Relaxed structures: Pt3Re on amorphous SiO2

The learned potential PET-MAD made the oxide and the electrode by melting and quenching. DFT then relaxed the atoms toward forces of 0.1 eV/Å.

A periodic stack of oxide and electrode (O68Pt61Re20Si34), relaxed in r2SCAN:
183
Lattice="10.5 0 0 0 10.5 0 0 0 25.261" pbc="T T T"
O 9.466 2.826 0.433
Si 4.271 6.036 0.455
O 5.877 9.611 0.488
O 8.469 9.982 0.508
O 3.42 4.654 0.59
Si 7.101 4.916 0.602
Si 4.585 0.103 0.742
O 5.774 5.757 0.93
O 3.263 9.72 1.014
O 1.472 2.842 1.063
Si 0.56 7.019 1.078
O 1.077 5.503 1.323
O 3.657 7.151 1.433
Si 2.129 4.284 1.485
O 9.503 7.058 1.478
Si 10.498 2.373 1.589
O 10.305 0.766 1.918
Si 2.888 8.466 1.945
Si 8.781 0.125 1.957
O 4.845 1.106 2
O 8.028 4.948 1.958
O 1.319 8.121 1.989
O 7.916 1.459 2.289
Si 8.697 6.275 2.658
O 10.189 3.286 2.892
O 2.531 4.08 3.035
O 8.299 9.597 3.112
O 7.447 7.157 3.163
Si 5.154 1.78 3.446
O 6.235 3.047 3.358
O 3.385 8.872 3.414
Si 7.472 2.005 3.745
O 9.685 6.202 3.938
Si 7.368 8.548 3.957
O 3.794 2.08 4.234
O 4.128 6.373 4.192
O 5.77 8.668 4.245
O 6.317 0.931 4.345
Si 2.647 3.224 4.395
Si 4.309 7.993 4.395
Si 10.218 3.038 4.493
O 8.769 2.243 4.699
O 1.239 2.427 4.743
O 1.509 6.288 5.16
Si 10.416 5.949 5.405
O 8.079 8.589 5.412
O 3.121 4.34 5.475
O 10.176 4.311 5.451
Si 3.106 6.089 5.494
O 3.482 7.896 5.827
Pt 6.362 0.394 6.844
Pt 2.45 0.785 7.088
Re 8.13 8.827 7.257
Pt 4.219 9.308 7.265
Pt 4.003 5.043 7.498
Pt 9.775 6.769 7.49
Pt 5.988 7.028 7.509
Pt 8.789 0.894 7.672
Pt 0.078 9.34 7.879
Pt 1.052 4.917 8.179
Pt 6.776 2.578 8.438
Pt 9.337 3.422 8.534
Pt 4.555 1.038 8.702
Re 2.807 2.998 8.655
Pt 0.63 1.446 8.833
Re 6.245 9.324 8.849
Pt 2.244 9.786 9.348
Pt 1.28 7.321 9.409
Pt 4.107 7.745 9.39
Re 5.571 5.416 9.494
Pt 7.7 7.232 9.518
Pt 8.81 9.853 9.825
Re 2.979 5.308 9.948
Pt 9.707 5.62 10.106
Re 4.826 3.177 10.254
Re 1.06 3.631 10.46
Pt 7.448 4.019 10.544
Pt 6.739 1.001 10.665
Pt 2.67 1.529 10.836
Pt 9.38 1.88 10.83
Pt 4.511 9.963 11.046
Re 6.847 8.861 11.391
Re 2.531 8.225 11.52
Pt 0.526 10.135 11.494
Pt 4.768 6.591 11.647
Pt 9.663 7.872 11.659
Re 1.196 5.957 11.831
Pt 7.505 6.294 12.084
Pt 3.057 4.015 12.234
Pt 9.575 4.189 12.409
Re 8.57 10.408 12.385
Pt 4.633 1.706 12.624
Pt 0.849 2.086 12.705
Pt 5.706 4.265 12.694
Pt 7.637 2.287 12.995
Re 2.642 10.385 12.956
Pt 4.639 8.649 13.344
Pt 6.349 0.093 13.769
Pt 2.955 6.463 13.771
Pt 1.066 8.369 13.763
Pt 7.878 8.338 13.917
Pt 9.733 6.365 14.131
Pt 1.194 4.451 14.185
Pt 5.725 6.434 14.431
Pt 7.767 4.573 14.478
Pt 0.524 0.341 14.648
Pt 2.82 2.137 14.622
Re 9.642 2.615 14.587
Re 5.79 2.714 14.883
Re 3.949 4.4 15.032
Pt 8.476 0.216 15.424
Pt 3.895 10.315 15.38
Re 9.834 8.462 15.802
Re 6.179 8.829 15.787
Re 1.309 6.677 15.922
Re 7.823 6.846 16.125
Pt 3.88 7.779 16.216
Re 1.767 9.079 16.223
Pt 9.868 4.627 16.326
Pt 7.807 2.739 16.589
Pt 6.134 4.82 16.585
Pt 6.085 0.78 16.668
Pt 1.827 3.753 16.776
Pt 10.281 2.046 16.981
Pt 2.256 1.035 17.106
Pt 4.356 2.8 17.098
Pt 3.621 5.506 17.308
Pt 7.962 9.046 17.711
Pt 0.02 10.005 17.746
Pt 9.956 6.901 17.789
Pt 5.836 7.234 17.843
O 7.641 0.395 18.835
O 9.845 1.61 19.663
O 2.172 1.694 19.921
Si 7.473 8.214 19.854
Si 8.239 1.273 20.011
O 7.17 6.61 20.022
O 4.874 2.263 20.169
O 7.454 2.684 20.248
O 1.805 5.548 20.508
Si 0.663 1.788 20.58
O 6.416 9.13 20.794
Si 3.473 1.947 20.902
O 5.771 4.647 20.893
Si 6.061 3.057 20.973
O 8.689 8.541 20.983
O 0.555 3.259 21.296
Si 6.734 5.84 21.388
O 8.149 0.566 21.5
O 0.647 0.547 21.594
Si 1.799 4.265 21.581
O 3.094 3.31 21.7
O 3.614 7.108 21.688
Si 2.111 6.564 21.785
Si 7.668 9.552 21.806
O 3.733 0.729 21.916
O 8.009 5.171 22.121
O 1.172 7.805 22.176
O 6.061 6.893 22.421
O 5.972 2.684 22.567
O 1.899 5.306 22.846
Si 4.623 7.458 22.903
Si 0.67 0.289 23.174
O 9.41 7.034 23.169
O 4.471 9.046 23.214
O 8.404 2.658 23.312
Si 3.659 10.45 23.322
Si 8.873 5.559 23.435
Si 0.156 7.985 23.434
O 7.375 9.325 23.393
O 10.186 9.543 23.497
O 10.065 4.473 23.727
O 2.098 10.237 23.654
O 0.329 1.731 23.833
Si 6.902 2.535 23.884
Si 9.763 2.919 24.109
O 4.219 6.613 24.213
O 6.818 1.087 24.521
O 4.243 0.815 24.575
O 7.93 5.685 24.72
O 0.835 7.493 24.815
Si 7.154 10.063 24.823
O 6.626 3.534 25.137

A periodic stack of oxide and electrode (O68Pt61Re20Si34), relaxed in r2SCAN:
183
Lattice="10.5 0 0 0 10.5 0 0 0 27.3411" pbc="T T T"
O 5.019 4.208 0.136
Si 3.305 7.343 0.316
Si 4.941 2.662 0.609
O 6.476 2.177 0.726
O 9.139 2.831 0.664
Si 0.038 3.666 0.778
Si 5.614 5.523 0.878
O 1.369 2.759 0.993
O 4.361 6.493 1.198
O 2.787 8.56 1.226
O 7.203 8.629 1.246
Si 7.917 2.108 1.465
O 8.296 0.554 1.58
O 2.216 0.507 1.932
O 3.964 2.567 1.907
Si 2.401 2.101 2.057
O 10.371 4.628 2.062
O 6.481 5.053 2.161
Si 8.032 9.608 2.229
O 9.468 8.948 2.516
Si 2.581 9.535 2.482
O 7.673 2.804 2.917
Si 7.169 4.271 3.407
O 1.422 8.919 3.414
O 3.887 9.686 3.435
O 2.012 2.598 3.535
Si 10.093 5.201 3.541
O 10.459 6.752 3.517
Si 10.447 8.334 3.632
O 7.195 9.794 3.584
O 8.518 5.021 3.929
O 4.796 6.513 4.13
O 6.004 4.152 4.547
O 0.625 4.541 4.606
O 0.015 0.777 4.684
Si 1.906 3.58 4.805
O 3.327 4.341 5.021
Si 4.759 5.099 5
Si 3.961 9.921 5.046
O 9.931 8.725 5.127
Si 6.833 9.751 5.152
O 5.433 0.069 5.361
O 2.696 0.314 5.492
Si 5.105 7.371 5.526
O 6.515 8.191 5.548
Si 9.726 10.224 5.709
Si 1.262 1.003 5.78
O 3.925 8.46 5.776
O 8.125 10.391 5.945
O 1.558 2.573 6.045
O 5.051 5.964 6.394
O 0.362 0.114 6.882
Pt 9.911 7.431 8.19
Pt 6.511 2.314 8.378
Pt 4.017 1.141 8.497
Pt 3.708 8.788 8.938
Pt 1.596 0.03 9.121
Pt 2.809 3.493 9.098
Pt 6.053 7.563 9.099
Pt 0.318 2.542 9.163
Pt 8.56 0.999 9.299
Pt 8.681 3.997 9.311
Pt 6.13 4.862 9.286
Pt 6.148 10.201 9.256
Pt 3.425 6.083 9.522
Re 8.208 6.466 9.587
Pt 0.711 5.293 9.761
Re 1.389 7.912 9.845
Re 9.822 9.346 10.168
Pt 5.204 2.528 10.543
Re 3.731 0.159 10.826
Re 2.081 2.018 11.067
Pt 7.535 8.549 11.092
Re 10.168 1.152 11.291
Pt 5.51 6.322 11.425
Pt 7.675 2.323 11.532
Re 3.505 4.279 11.545
Pt 9.832 7.057 11.518
Pt 3.347 7.941 11.611
Re 1.454 9.787 11.626
Pt 8.084 5.039 11.728
Pt 6.042 0.156 11.981
Pt 1.531 5.89 12.344
Pt 10.428 3.593 12.418
Re 5.769 4.024 12.701
Pt 9.418 9.496 12.731
Re 4.059 2.003 12.934
Pt 5.547 8.283 13.255
Pt 3.529 9.911 13.508
Re 9.125 1.478 13.614
Re 2.273 3.789 13.637
Re 3.997 5.746 13.599
Pt 1.271 8.191 13.593
Pt 1.445 1.191 13.685
Pt 6.888 6.149 13.901
Re 6.617 1.903 13.995
Pt 9.708 6.332 14.144
Pt 8.319 3.921 14.242
Pt 7.345 9.902 14.285
Re 4.634 3.624 14.984
Pt 0.118 2.986 15.175
Pt 10.233 10.159 15.239
Pt 3.263 7.881 15.388
Pt 4.699 0.947 15.545
Re 2.494 2.412 15.936
Pt 8.462 8.095 15.925
Pt 5.798 8.514 15.924
Re 2.288 10.299 15.882
Pt 2.787 5.267 15.953
Pt 5.48 5.788 16.146
Pt 0.656 7.727 16.125
Pt 8.117 1.038 16.207
Re 6.814 3.224 16.329
Pt 8.12 5.45 16.367
Pt 0.222 5.155 16.63
Pt 0.686 1.199 17.618
Pt 4.513 3.225 17.58
Pt 9.225 3.191 17.607
Re 4.104 7.567 17.738
Pt 9.941 9.344 17.91
Re 3.173 1.065 17.954
Pt 7.248 9.486 18.012
Pt 1.885 3.59 18.152
Pt 9.193 6.904 18.229
Pt 2.065 9.203 18.225
Pt 6.509 1.585 18.314
Pt 1.934 6.417 18.281
Pt 6.503 6.944 18.42
Pt 6.838 4.283 18.654
Pt 4.748 9.693 18.702
Pt 8.885 0.914 18.941
Pt 4.322 5.433 18.912
Pt 4.559 1.547 19.999
O 10.29 6.566 20.162
O 0.691 1.142 20.793
O 0.262 3.911 20.886
O 1.493 8.925 21.142
Si 10.253 5.37 21.349
Si 0.447 7.655 21.29
Si 0.08 2.444 21.579
Si 1.359 10.473 21.738
O 9.021 2.175 21.809
O 9.589 8.262 21.913
O 8.812 5.22 22.061
O 0.805 6.32 22.222
O 2.683 0.767 22.317
O 6.459 1.991 22.401
O 3.584 6.123 22.624
O 6.404 6.297 22.595
O 8.154 10.251 22.555
Si 7.947 1.329 22.654
O 0.872 2.537 23.007
O 3.284 3.472 22.995
Si 9.448 9.412 23.024
O 0.315 10.288 22.983
Si 7.698 5.524 23.202
Si 2.416 2.114 23.264
Si 5.001 6.527 23.376
Si 3.311 4.922 23.752
Si 6.608 2.675 23.923
O 7.111 4.184 23.87
O 5.025 8.027 23.953
O 7.939 1.764 24.252
O 8.365 6.372 24.396
O 4.719 5.346 24.52
O 9.321 8.806 24.494
O 2.769 1.652 24.766
O 5.318 2.373 24.803
O 2.103 4.978 24.827
O 4.591 10.297 25.122
Si 9.327 7.367 25.221
O 0.307 6.76 25.328
Si 4.225 1.33 25.393
Si 5.005 8.767 25.387
Si 1.226 5.636 26.032
O 6.465 8.723 26.072
O 3.954 7.996 26.331
O 8.777 7.624 26.714
O 0.294 4.522 26.763
O 4.17 1.654 26.955
O 2.13 6.345 27.171
Si 7.251 7.843 27.182
O 6.599 6.368 27.265

A periodic stack of oxide and electrode (O68Pt61Re20Si34), relaxed in r2SCAN:
183
Lattice="10.5 0 0 0 10.5 0 0 0 27.988" pbc="T T T"
O 5.336 1.714 0.075
O 8.318 8.654 0.596
Si 9.683 7.783 0.796
Si 6.828 9.11 0.993
O 3.267 0.459 1.058
O 0.157 8.879 1.431
Si 5.882 1.536 1.58
O 6.65 0.115 1.674
O 9.867 6.457 1.744
O 6.455 7.92 1.999
O 6.494 2.97 2.141
O 1.084 0.576 2.212
O 2.017 6.238 2.312
O 4.179 4.568 2.39
Si 2.67 0.904 2.541
O 4.56 1.816 2.631
Si 0.109 9.911 2.651
Si 0.48 5.864 2.786
O 0.439 4.248 2.937
Si 5.106 3.377 2.975
O 9.143 0.021 3.101
Si 3.39 5.84 3.089
O 2.242 2.345 3.265
O 4.453 7.038 3.251
Si 5.973 7.538 3.461
O 3.189 10.274 3.616
Si 0.894 3.019 3.906
O 0.655 9.143 3.965
O 10.023 2.197 4.209
O 6.904 6.437 4.252
O 0.138 6.452 4.251
O 6.127 8.889 4.342
Si 9.033 0.933 4.467
O 5.325 3.691 4.521
O 2.938 5.5 4.586
O 7.477 1.352 4.833
Si 3.458 10.273 5.215
O 4.591 0.97 5.345
O 1.452 3.482 5.371
Si 0.541 9.555 5.525
O 9.741 0.047 5.661
Si 6.15 1.197 5.837
Si 10.488 6.618 5.847
Si 2.342 4.734 5.868
Si 7.279 6.334 5.853
Si 5.832 8.923 5.948
O 1.957 10.311 5.908
O 4.198 8.997 5.951
Si 5.3 3.927 6.134
O 8.888 6.239 6.137
O 0.255 8.159 6.306
O 6.428 5.071 6.458
O 1.205 5.729 6.547
O 3.761 4.277 6.619
O 6.592 7.64 6.572
O 6.483 10.277 6.565
O 5.968 2.555 6.717
Pt 8.413 0.666 8.64
Pt 9.716 3.175 8.597
Pt 0.602 0.696 8.723
Pt 7.612 4.842 8.906
Pt 3.181 0.826 9.309
Pt 5.73 0.73 9.457
Pt 1.724 2.989 9.506
Pt 4.449 8.889 9.452
Pt 7.19 8.972 9.466
Pt 0.449 5.22 9.666
Pt 5.882 6.672 9.777
Pt 1.833 9.165 9.76
Pt 3.015 6.753 10.005
Pt 8.698 6.948 10.108
Re 9.735 9.334 10.078
Pt 7.426 2.525 10.25
Pt 4.361 2.926 10.519
Re 9.846 1.719 10.673
Re 8.989 4.39 11.035
Pt 0.606 7.349 11.076
Re 7.94 0.154 11.35
Pt 6.278 4.597 11.401
Pt 2.511 4.566 11.536
Pt 4.175 0.042 11.735
Pt 5.947 8.473 11.78
Pt 2.014 1.714 11.893
Re 4.423 6.282 11.967
Pt 6.05 2.043 12.434
Pt 2.07 9.172 12.521
Pt 10.255 10.437 12.548
Pt 7.991 6.292 12.69
Pt 0.08 5.265 12.816
Pt 10.194 2.64 12.981
Re 4.561 4.057 13.292
Pt 7.97 8.901 13.383
Pt 10.434 7.751 13.575
Pt 7.892 3.728 13.674
Pt 4.266 8.118 13.736
Re 8.109 1.048 13.849
Re 3.803 1.548 13.79
Pt 2.445 6.209 13.816
Re 5.764 10.383 13.872
Pt 2.037 3.568 14.14
Pt 1.38 0.908 14.519
Pt 6.207 5.691 14.56
Re 1.811 8.695 15.052
Pt 5.961 2.337 15.237
Pt 10.066 4.38 15.295
Pt 9.818 9.758 15.276
Pt 8.713 7.077 15.453
Pt 6.166 8.172 15.578
Pt 3.972 4.761 15.719
Pt 4.062 9.921 15.793
Re 0.866 6.498 16.026
Pt 7.343 0.031 16.126
Pt 9.534 1.875 16.051
Re 3.586 7.271 16.156
Pt 3.132 1.984 16.307
Re 7.673 4.276 16.279
Re 1.282 0.03 17.003
Pt 1.677 4.183 17.056
Re 6.163 6.048 17.201
Re 10.207 8.259 17.435
Re 5.224 0.962 17.482
Re 7.391 2.212 17.637
Re 5.143 3.53 17.592
Pt 7.595 8.313 17.829
Pt 8.896 6.05 17.91
Re 2.271 8.45 17.874
Pt 9.382 0.061 18.161
Pt 9.823 3.679 18.221
Pt 3.764 5.777 18.349
Pt 4.832 8.435 18.264
Pt 1.01 6.258 18.586
Pt 0.939 1.763 18.786
Pt 3.258 0.237 18.924
Pt 3.223 3.029 19.088
Pt 7.161 4.415 19.077
Pt 6.737 10.317 19.195
Pt 8.517 1.984 19.841
Pt 5.735 2.208 19.783
O 9.646 9.001 20.603
O 2.028 8.122 21.09
O 7.624 7.426 21.401
Si 0.602 8.841 21.422
O 4.853 7.951 21.616
O 1.045 10.387 21.589
O 3.279 5.928 21.762
Si 3.285 7.537 21.95
Si 8.789 8.45 21.909
O 5.851 5.522 22.039
Si 6.191 7.123 22.126
O 1.615 2.274 22.459
O 10.26 8.041 22.62
O 3.88 3.617 22.71
Si 4.391 5.14 22.659
Si 1.133 0.797 22.891
O 8.042 9.392 23.028
Si 2.434 3.312 23.395
O 3.011 7.85 23.531
O 1.56 4.654 23.722
O 6.421 7.514 23.689
O 10.274 0.743 23.839
O 2.022 0.053 24.071
O 4.397 5.75 24.177
Si 7.312 8.706 24.33
O 2.704 2.607 24.816
Si 3.57 7.004 24.816
O 10.43 6.332 25.023
Si 0.697 0.086 25.063
Si 1.19 5.32 25.177
O 6.312 9.663 25.177
O 8.434 8.06 25.301
O 0.299 9.114 25.569
O 2.391 6.299 25.676
Si 9.952 7.72 25.747
O 4.375 7.981 25.809
O 0.858 1.245 26.2
Si 1.811 2.586 26.166
O 1.026 4.029 26.199
Si 5.146 9.323 26.277
O 4.081 0.038 26.509
O 2.89 2.376 27.342
O 10.079 7.327 27.303
Si 3.855 1.125 27.702
O 5.869 9.053 27.695
